Relaxed crystal structures

NbVSe4 (P-6m2), relaxed in r2SCAN+rVV10:
{"group": "P-6m2", "cell": {"a": 3.417, "c": 12.734}, "sites": [["Nb", "1a", 0, 0, 0], ["V", "1b", 0, 0, 0.5], ["Se", "2h", "1/3", "2/3", 0.1324], ["Se", "2i", "2/3", "1/3", 0.3775]]}

Ti2Nb7WSe16 (P-6m2), relaxed in r2SCAN+rVV10:
{"group": "P-6m2", "cell": {"a": 6.915, "c": 12.979}, "sites": [["Ti", "2g", 0, 0, 0.2514], ["W", "1a", 0, 0, 0], ["Nb", "1b", 0, 0, 0.5], ["Nb", "3j", 0.4932, 0.5068, 0], ["Nb", "3k", 0.5065, 0.4935, 0.5], ["Se", "2h", "1/3", "2/3", 0.1327], ["Se", "6n", 0.8336, 0.1664, 0.1257], ["Se", "2i", "2/3", "1/3", 0.3678], ["Se", "6n", 0.1685, 0.8315, 0.3719]]}

TiNbSe3 (P6322), relaxed in vdW-DF3-opt2:
{"group": "P6_322", "cell": {"a": 6.022, "c": 12.617}, "sites": [["Ti", "2c", "1/3", "2/3", 0.25], ["Ti", "2a", 0, 0, 0], ["Nb", "4f", "1/3", "2/3", 1.0009], ["Se", "12i", 0.3291, 0.0062, 0.1317]]}

HfTi2Nb6WSe16 (P-6m2), relaxed in r2SCAN+rVV10:
{"group": "P-6m2", "cell": {"a": 6.944, "c": 12.959}, "sites": [["Ti", "2g", 0, 0, 0.2506], ["W", "1a", 0, 0, 0], ["Hf", "1b", 0, 0, 0.5], ["Nb", "3j", 0.493, 0.507, 0], ["Nb", "3k", 0.5058, 0.4942, 0.5], ["Se", "2h", "1/3", "2/3", 0.1323], ["Se", "6n", 0.8336, 0.1664, 0.1255], ["Se", "2i", "2/3", "1/3", 0.369], ["Se", "6n", 0.1697, 0.8303, 0.3692]]}

TiNbSe2 (P63/mmc), relaxed in vdW-DF3-opt2:
{"group": "P6_3/mmc", "cell": {"a": 3.404, "c": 13.758}, "sites": [["Ti", "2a", 0, 0, 0], ["Nb", "2b", 0, 0, 0.25], ["Se", "4f", "1/3", "2/3", 0.1219]]}

Ti2Nb3Se6 (P63/mcm), relaxed in vdW-DF3-opt2:
{"group": "P6_3/mcm", "cell": {"a": 5.905, "c": 13.492}, "sites": [["Ti", "4d", "1/3", "2/3", 0], ["Nb", "2a", 0, 0, 0.25], ["Nb", "4c", "1/3", "2/3", 0.25], ["Se", "12k", 0.325, 0, 0.1208]]}

NbVSe4 (P63/mmc), relaxed in r2SCAN+rVV10:
{"group": "P6_3/mmc", "cell": {"a": 3.444, "c": 24.975}, "sites": [["V", "2a", 0, 0, 0], ["Nb", "2b", 0, 0, 0.25], ["Se", "4f", "1/3", "2/3", 0.183], ["Se", "4f", "1/3", "2/3", 0.5608]]}
